Relaxed structures: P-3m1 TiS2(0001) on Fd-3m C(111)

4 cells of TiS2(0001) on 7 of C(111), with [2-1-10] along [2-31]; the film is strained by −2.4% and −2.4% in the plane and +2.4% along its normal. The learned potential PET-MAD placed the film on the substrate, for up to three pairs of terminations. DFT then relaxed up to 6 Å on each side of the interface, with the rest of the substrate held and the rest of the film rigid, and the same atoms of each slab alone.

The slab of Fd-3m C(111) alone (98 C and 7 H atoms), relaxed in r2SCAN+rVV10:
105
Lattice="-1.2582 6.5379 0 -5.0329 -4.3586 0 0 0 28" pbc="T T F"
H -5.031 -1.453 7.023
H -2.515 -1.453 7.023
H -3.773 0.726 7.023
H -1.257 0.726 7.023
H -5.031 2.905 7.023
H -2.515 2.905 7.023
H -1.257 5.085 7.023
C -5.032 -1.453 8.123
C -2.516 -1.453 8.123
C -3.774 0.726 8.123
C -1.258 0.726 8.123
C -5.032 2.905 8.123
C -2.516 2.905 8.123
C -1.258 5.085 8.123
C -5.032 -2.906 8.607
C -3.774 -0.727 8.607
C -1.258 -0.727 8.607
C -5.032 1.452 8.607
C -2.516 1.452 8.607
C -3.774 3.632 8.607
C -1.258 3.632 8.607
C -5.033 -2.906 10.149
C -3.775 -0.727 10.149
C -1.258 -0.727 10.149
C -5.033 1.453 10.149
C -2.516 1.453 10.149
C -3.775 3.632 10.149
C -1.258 3.632 10.149
C -3.774 -2.18 10.661
C -5.033 0 10.661
C -2.516 0 10.661
C -3.774 2.179 10.661
C -1.258 2.179 10.661
C -2.516 4.358 10.661
C -1.258 6.537 10.661
C -3.775 -2.179 12.199
C -5.033 0 12.199
C -2.517 0 12.199
C 0 0 12.199
C -3.775 2.179 12.199
C -1.258 2.179 12.199
C -2.517 4.359 12.199
C -5.033 -1.453 12.713
C -2.517 -1.453 12.713
C -3.775 0.726 12.713
C -1.258 0.726 12.713
C -5.033 2.906 12.713
C -2.517 2.906 12.713
C -1.258 5.085 12.713
C -5.033 -1.453 14.254
C -2.517 -1.453 14.254
C -3.775 0.726 14.254
C -1.258 0.726 14.254
C -5.033 2.906 14.254
C -2.517 2.906 14.254
C -1.258 5.085 14.254
C -5.033 -2.906 14.767
C -3.775 -0.726 14.767
C -1.258 -0.726 14.767
C -5.033 1.453 14.767
C -2.517 1.453 14.767
C -3.775 3.632 14.767
C -1.258 3.632 14.767
C -5.033 -2.906 16.308
C -3.775 -0.726 16.308
C -1.258 -0.726 16.308
C -5.033 1.453 16.308
C -2.517 1.453 16.308
C -3.775 3.632 16.308
C -1.258 3.632 16.308
C -3.775 -2.179 16.822
C -5.033 0 16.822
C -2.517 0 16.822
C 0 0 16.822
C -3.775 2.179 16.822
C -1.258 2.179 16.822
C -2.517 4.359 16.822
C -3.773 -2.178 18.381
C -5.032 0.001 18.38
C -2.514 0 18.378
C -6.287 2.182 18.381
C -3.771 2.18 18.378
C -1.256 2.178 18.377
C -2.515 4.359 18.376
C -5.033 -1.452 18.861
C -2.513 -1.452 18.862
C -3.772 0.727 18.863
C -1.256 0.726 18.86
C -5.028 2.907 18.861
C -2.513 2.907 18.859
C -1.258 5.086 18.861
C -5.034 -1.452 20.548
C -2.52 -1.455 20.549
C -3.78 0.729 20.547
C -2.517 2.901 20.547
C -1.26 5.084 20.549
C -1.259 0.723 20.554
C -5.034 2.908 20.553
C -5.036 -2.905 20.816
C -3.776 -0.725 20.815
C -1.261 -0.729 20.818
C -2.518 1.448 20.818
C -5.038 1.456 20.817
C -3.774 3.63 20.816
C -1.26 3.631 20.816

The strained slab of P-3m1 TiS2(0001) alone (32 S and 16 Ti atoms), relaxed in r2SCAN+rVV10:
48
Lattice="-1.2582 6.5379 0 -5.0329 -4.3586 0 0 0 33.6" pbc="T T F"
S -5.19 -2.353 6.599
S -2.673 -0.172 6.599
S -5.819 0.917 6.597
S -3.303 3.095 6.599
Ti -3.298 -1.989 8.043
Ti -0.782 0.188 8.045
Ti -3.929 1.278 8.043
Ti -1.409 3.458 8.041
S -4.561 -0.536 9.481
S -2.042 1.646 9.479
S -5.189 2.735 9.479
S -2.672 4.913 9.48
S -5.188 -2.347 12.425
S -2.671 -0.168 12.425
S -5.817 0.922 12.425
S -3.3 3.101 12.425
Ti -3.3 -1.984 13.866
Ti -0.784 0.195 13.866
Ti -3.929 1.285 13.866
Ti -1.413 3.464 13.866
S -4.559 -0.531 15.307
S -2.042 1.648 15.307
S -5.188 2.738 15.307
S -2.671 4.917 15.307
S -5.188 -2.347 18.288
S -2.671 -0.168 18.288
S -5.817 0.922 18.288
S -3.3 3.101 18.288
Ti -3.3 -1.984 19.729
Ti -0.784 0.195 19.729
Ti -3.929 1.285 19.729
Ti -1.413 3.464 19.729
S -4.559 -0.531 21.17
S -2.042 1.648 21.17
S -5.188 2.738 21.17
S -2.671 4.917 21.17
S -5.187 -2.349 24.121
S -2.67 -0.17 24.121
S -5.816 0.92 24.121
S -3.299 3.099 24.121
Ti -3.302 -1.992 25.557
Ti -0.785 0.187 25.557
Ti -3.931 1.277 25.557
Ti -1.415 3.456 25.557
S -4.557 -0.533 27.003
S -2.04 1.646 27.003
S -5.186 2.736 27.003
S -2.669 4.915 27.003
